Relaxed crystal structures

Ba2SrTeO6 (Fm-3m), relaxed in HSE06:
{"group": "Fm-3m", "cell": {"a": 8.591}, "sites": [["Sr", "4a", 0, 0, 0], ["Ba", "8c", 0.25, 0.25, 0.25], ["Te", "4b", 0.5, 0.5, 0.5], ["O", "24e", 0.2767, 0, 0]]}

BaSeO3 (Fm-3m), relaxed in HSE06:
{"group": "Fm-3m", "cell": {"a": 16.151}, "sites": [["Ba", "24d", 0, 0.25, 0.25], ["Ba", "8c", 0.25, 0.25, 0.25], ["Se", "32f", 0.1274, 0.1274, 0.1274], ["O", "96k", 0.1182, 0.1182, 0.2313]]}

Ba2ThGeO6 (Fm-3m), relaxed in HSE06:
{"group": "Fm-3m", "cell": {"a": 8.395}, "sites": [["Th", "4a", 0, 0, 0], ["Ba", "8c", 0.25, 0.25, 0.25], ["Ge", "4b", 0.5, 0.5, 0.5], ["O", "24e", 0.2711, 0, 0]]}

Ba2HfSiO6 (Fm-3m), relaxed in HSE06:
{"group": "Fm-3m", "cell": {"a": 7.904}, "sites": [["Hf", "4a", 0, 0, 0], ["Ba", "8c", 0.25, 0.25, 0.25], ["Si", "4b", 0.5, 0.5, 0.5], ["O", "24e", 0.2665, 0, 0]]}

BaCO3 (Fm-3m), relaxed in HSE06:
{"group": "Fm-3m", "cell": {"a": 15.876}, "sites": [["Ba", "24d", 0, 0.25, 0.25], ["Ba", "8c", 0.25, 0.25, 0.25], ["C", "32f", 0.1524, 0.1524, 0.1524], ["O", "96k", 0.1227, 0.1227, 0.2215]]}

Ba2HfSnO6 (P4/mmm), relaxed in HSE06:
{"group": "P4/mmm", "cell": {"a": 4.159, "c": 8.257}, "sites": [["Hf", "1a", 0, 0, 0], ["Sn", "1b", 0, 0, 0.5], ["Ba", "2h", 0.5, 0.5, 0.2534], ["O", "2f", 0, 0.5, 0], ["O", "2e", 0, 0.5, 0.5], ["O", "2g", 0, 0, 0.2524]]}

Ba2HfSnO6 (P4/mmm), relaxed in HSE06:
{"group": "P4/mmm", "cell": {"a": 5.853, "c": 4.163}, "sites": [["Hf", "1a", 0, 0, 0], ["Sn", "1c", 0.5, 0.5, 0], ["Ba", "2e", 0, 0.5, 0.5], ["O", "1b", 0, 0, 0.5], ["O", "1d", 0.5, 0.5, 0.5], ["O", "4j", 0.2511, 0.2511, 0]]}

Ba2HfSnO6 (P-3m1), relaxed in HSE06:
{"group": "P-3m1", "cell": {"a": 5.936, "c": 14.598}, "sites": [["Hf", "1a", 0, 0, 0], ["Sn", "1b", 0, 0, 0.5], ["Sn", "2d", "1/3", "2/3", 0.8467], ["Hf", "2d", "1/3", "2/3", 0.6504], ["Ba", "2c", 0, 0, 0.2488], ["Ba", "2d", "1/3", "2/3", 0.1039], ["Ba", "2d", "1/3", "2/3", 0.3928], ["O", "6i", 0.5134, 0.4866, 0.25], ["O", "6i", 0.8355, 0.1645, 0.0823], ["O", "6i", 0.8372, 0.1628, 0.4184]]}
